Relaxed structures from a DFT study of one Ni atom on free-standing monolayer 1H-MoSe2 with one Mo vacancy

They can include metastable forms and reference structures, such as a clean host or a free molecule. Learned potentials proposed many of the starting structures, and made any amorphous part.

A slab (Mo26NiSe54), relaxed in r2SCAN+rVV10:
81
Lattice="14.8664 8.5831 0 -14.8664 8.5831 0 0 0 17" pbc="T T F"
Se 13.019 7.518 6.667
Se 9.829 7.606 6.838
Se -3.365 13.293 6.838
Se -3.297 1.94 6.874
Se 4.929 4.747 6.947
Se 8.213 4.742 6.897
Se -8.269 4.774 6.936
Se -4.961 4.777 6.919
Se -1.639 4.78 6.932
Se -6.623 7.626 6.931
Se -3.313 7.624 6.921
Se -0.001 7.619 6.936
Se 3.292 7.619 6.932
Se 6.574 7.615 6.908
Se -8.291 10.48 6.947
Se -4.985 10.47 6.908
Se -1.663 10.474 6.897
Se 1.656 10.482 6.919
Se 4.945 10.486 6.921
Se 8.239 10.49 6.897
Se 0.03 13.342 6.874
Se 3.319 13.358 6.932
Se 3.272 1.89 7.017
Se 1.642 4.753 6.961
Se -9.93 7.629 6.961
Se -0.014 1.791 7.141
Se 1.544 16.26 7.141
Mo 11.519 8.564 8.427
Mo -1.691 14.278 8.427
Mo 9.887 5.709 8.514
Mo 8.235 8.575 8.549
Mo -3.324 11.428 8.549
Mo -1.706 2.915 8.616
Mo 4.953 2.86 8.63
Mo -6.608 5.718 8.587
Mo -3.306 5.724 8.586
Mo -0.002 5.725 8.613
Mo 3.296 5.728 8.609
Mo 6.593 5.717 8.578
Mo -8.258 8.574 8.609
Mo -4.964 8.579 8.58
Mo -1.662 8.584 8.576
Mo 1.648 8.586 8.587
Mo 4.947 8.579 8.58
Mo -6.62 11.435 8.578
Mo -0.017 11.44 8.552
Mo 3.304 11.442 8.586
Mo 6.602 11.436 8.575
Mo 9.899 11.432 8.552
Mo 1.671 14.232 8.616
Mo 4.956 14.303 8.612
Mo 1.651 2.921 8.682
Mo -11.512 8.553 8.681
Ni 0.497 0.288 8.857
Se 13.4 7.737 9.907
Se -4.957 4.745 10.231
Se 8.268 4.774 10.216
Se -3.312 7.636 10.239
Se 6.612 7.627 10.23
Se 9.94 7.621 10.161
Se -0.012 7.651 10.247
Se 11.543 10.426 10.188
Se -4.956 10.496 10.23
Se -1.669 10.5 10.219
Se 1.63 10.502 10.231
Se 4.956 10.482 10.238
Se 8.258 10.472 10.219
Se 6.619 13.331 10.247
Se -3.298 13.382 10.161
Se -0.066 13.367 10.188
Se 3.324 1.92 10.317
Se -0.004 2.001 10.333
Se -1.672 4.799 10.28
Se 1.657 4.833 10.306
Se 4.963 4.784 10.264
Se -9.854 7.602 10.306
Se -6.593 7.62 10.252
Se 3.302 7.648 10.252
Se -8.243 10.49 10.263
Se 3.319 13.32 10.28
Se 1.73 16.163 10.333

A slab (Mo26NiSe54), relaxed in r2SCAN+rVV10:
81
Lattice="14.8664 8.5831 0 -14.8664 8.5831 0 0 0 17" pbc="T T F"
Se 3.332 1.924 6.681
Se 0.001 2.001 6.667
Se -1.664 4.807 6.716
Se 1.664 4.834 6.695
Se 4.971 4.788 6.737
Se -13.133 7.584 6.667
Se -9.848 7.609 6.694
Se -6.585 7.625 6.747
Se 3.31 7.651 6.747
Se -8.235 10.494 6.737
Se 3.331 13.322 6.715
Se -4.948 4.75 6.768
Se 8.277 4.779 6.785
Se -3.303 7.641 6.76
Se 6.62 7.632 6.769
Se 9.948 7.624 6.837
Se -0.003 7.656 6.752
Se 11.552 10.429 6.814
Se -4.947 10.502 6.769
Se -1.66 10.506 6.78
Se 1.64 10.507 6.767
Se 4.966 10.485 6.761
Se 8.268 10.477 6.781
Se 6.628 13.336 6.752
Se -3.29 13.387 6.836
Se -0.059 13.373 6.813
Se 13.403 7.739 7.085
Ni 0.489 0.282 8.138
Mo 1.66 2.92 8.318
Mo -11.508 8.562 8.318
Mo -1.694 2.927 8.382
Mo 4.96 2.864 8.37
Mo -9.903 5.724 8.386
Mo -6.598 5.723 8.412
Mo -3.297 5.729 8.413
Mo 0.005 5.729 8.386
Mo 3.304 5.732 8.391
Mo 6.601 5.721 8.422
Mo -8.251 8.579 8.391
Mo -4.956 8.584 8.419
Mo -1.654 8.589 8.423
Mo 1.657 8.591 8.412
Mo 4.955 8.583 8.419
Mo -6.612 11.439 8.422
Mo -0.006 11.445 8.446
Mo 3.313 11.447 8.413
Mo 6.611 11.44 8.423
Mo 9.908 11.439 8.447
Mo 1.688 14.236 8.381
Mo 9.897 5.715 8.486
Mo 8.245 8.578 8.45
Mo -3.315 11.436 8.45
Mo 11.522 8.566 8.573
Mo -1.687 14.279 8.571
Se -0.01 1.79 9.858
Se 1.545 16.262 9.858
Se 3.28 1.894 9.984
Se 1.649 4.755 10.037
Se -9.925 7.634 10.036
Se -3.288 1.944 10.123
Se 8.222 4.747 10.102
Se -8.261 4.779 10.062
Se -4.952 4.783 10.08
Se -1.63 4.786 10.069
Se 4.937 4.752 10.053
Se -6.615 7.631 10.068
Se -3.304 7.63 10.078
Se 0.008 7.624 10.062
Se 3.3 7.623 10.068
Se 6.583 7.62 10.091
Se -8.283 10.484 10.053
Se -4.975 10.475 10.091
Se -1.653 10.48 10.101
Se 1.666 10.487 10.08
Se 4.955 10.491 10.078
Se 8.249 10.495 10.101
Se 0.04 13.348 10.122
Se 3.33 13.362 10.069
Se 9.837 7.611 10.163
Se -3.357 13.299 10.163
Se 13.026 7.522 10.333

A slab (Mo26NiSe54), relaxed in r2SCAN+rVV10:
81
Lattice="14.8664 8.5831 0 -14.8664 8.5831 0 0 0 17" pbc="T T F"
Se -3.35 1.942 6.819
Se -4.968 4.786 6.847
Se -1.665 4.799 6.819
Se 1.644 4.793 6.822
Se 4.958 4.763 6.843
Se -9.893 7.611 6.822
Se -6.611 7.642 6.843
Se -3.316 7.642 6.838
Se -0.005 7.632 6.848
Se 3.312 7.62 6.843
Se 6.618 7.623 6.84
Se 9.94 7.638 6.825
Se -8.262 10.496 6.843
Se -4.956 10.504 6.84
Se -1.667 10.482 6.844
Se 1.66 10.472 6.847
Se 4.96 10.474 6.837
Se 8.244 10.482 6.844
Se 0.006 13.296 6.819
Se 3.325 13.326 6.818
Se 6.607 13.347 6.847
Se -3.284 13.372 6.824
Se -0.033 1.905 6.937
Se 3.284 1.897 6.854
Se 8.277 4.779 6.854
Se 1.636 16.184 6.934
Se 13.417 7.747 7.048
Mo -1.78 2.936 8.5
Mo 1.646 2.935 8.5
Mo 4.952 2.86 8.5
Mo -6.615 5.736 8.5
Mo -3.304 5.745 8.5
Mo -0.005 5.72 8.5
Mo 3.301 5.714 8.5
Mo 6.608 5.724 8.5
Mo 9.948 5.744 8.5
Mo -11.501 8.543 8.5
Mo -8.267 8.586 8.5
Mo -4.96 8.598 8.501
Mo -1.666 8.582 8.5
Mo 1.66 8.571 8.5
Mo 4.966 8.573 8.5
Mo 8.271 8.567 8.5
Ni -14.594 8.737 8.5
Mo 11.514 8.664 8.501
Mo -6.606 11.445 8.5
Mo -0.005 11.419 8.5
Mo 3.323 11.434 8.5
Mo 6.598 11.433 8.5
Mo -3.312 11.463 8.5
Mo 9.886 11.453 8.5
Mo -1.609 14.224 8.5
Mo 1.654 14.157 8.5
Mo 4.952 14.303 8.5
Se 13.416 7.747 9.953
Se -0.034 1.905 10.064
Se 3.284 1.896 10.146
Se 8.277 4.779 10.147
Se 1.635 16.183 10.065
Se -3.35 1.942 10.182
Se -4.968 4.786 10.154
Se -1.665 4.799 10.182
Se 1.644 4.793 10.179
Se 4.959 4.764 10.158
Se -9.894 7.611 10.179
Se -6.611 7.642 10.158
Se -3.316 7.642 10.163
Se -0.005 7.632 10.153
Se 3.312 7.621 10.158
Se 6.618 7.623 10.16
Se 9.939 7.638 10.176
Se -8.262 10.497 10.158
Se -4.956 10.504 10.161
Se -1.667 10.482 10.156
Se 1.66 10.472 10.153
Se 4.959 10.474 10.163
Se 8.244 10.482 10.156
Se 0.007 13.297 10.181
Se 3.325 13.326 10.182
Se 6.607 13.347 10.153
Se -3.283 13.373 10.176

A slab (Mo26Se54), relaxed in r2SCAN+rVV10:
80
Lattice="14.8664 8.5831 0 -14.8664 8.5831 0 0 0 17" pbc="T T F"
Se 13.018 7.517 6.737
Se 9.822 7.6 6.85
Se -3.374 13.29 6.85
Se 3.315 1.915 6.922
Se -1.628 4.74 6.905
Se 8.215 4.744 6.871
Se -8.267 4.773 6.895
Se -4.945 4.754 6.888
Se 1.652 4.755 6.908
Se 4.94 4.768 6.897
Se -9.923 7.637 6.907
Se -6.61 7.611 6.892
Se -3.297 7.608 6.893
Se -0.001 7.621 6.896
Se 3.285 7.637 6.892
Se 6.568 7.629 6.879
Se -8.268 10.478 6.897
Se -4.976 10.457 6.879
Se -1.652 10.486 6.878
Se 1.644 10.508 6.888
Se 4.939 10.508 6.893
Se 8.255 10.494 6.878
Se 11.604 10.462 6.873
Se -0.005 13.402 6.873
Se 3.291 13.387 6.905
Se 0.049 1.76 7.024
Se -13.318 7.747 7.024
Mo 6.59 5.722 8.544
Mo 9.863 5.695 8.514
Mo 11.515 8.513 8.478
Mo -4.957 8.561 8.547
Mo -1.651 8.581 8.545
Mo 4.935 8.594 8.547
Mo 8.217 8.583 8.531
Mo -6.616 11.43 8.544
Mo -3.326 11.409 8.531
Mo 6.606 11.447 8.545
Mo 9.929 11.422 8.532
Mo -0.011 11.472 8.532
Mo -1.737 14.3 8.478
Mo -1.591 2.823 8.551
Mo 1.702 2.877 8.604
Mo 4.966 2.868 8.57
Mo -9.914 5.732 8.563
Mo -6.602 5.706 8.55
Mo -3.296 5.699 8.552
Mo 0.006 5.715 8.563
Mo 3.299 5.737 8.559
Mo -11.524 8.62 8.603
Mo -8.249 8.573 8.559
Mo 1.64 8.597 8.55
Mo 3.287 11.464 8.552
Mo 1.648 14.378 8.55
Se 13.197 7.62 10.056
Se 0.068 1.886 10.242
Se -4.944 4.737 10.203
Se -1.638 4.736 10.212
Se 1.66 4.798 10.24
Se 4.956 4.787 10.217
Se 8.241 4.759 10.198
Se -9.882 7.622 10.24
Se -6.597 7.608 10.213
Se -3.297 7.614 10.204
Se -0.006 7.636 10.21
Se 6.586 7.634 10.202
Se 9.869 7.607 10.168
Se -13.199 7.7 10.242
Se 3.29 7.65 10.213
Se 11.598 10.426 10.164
Se -8.244 10.483 10.217
Se -4.963 10.471 10.202
Se -1.653 10.5 10.194
Se 1.629 10.517 10.203
Se 4.945 10.505 10.204
Se 8.266 10.485 10.195
Se -3.345 13.328 10.168
Se 6.609 13.344 10.21
Se -0.039 13.415 10.164
Se 3.282 13.381 10.211
Se 3.346 1.932 10.263
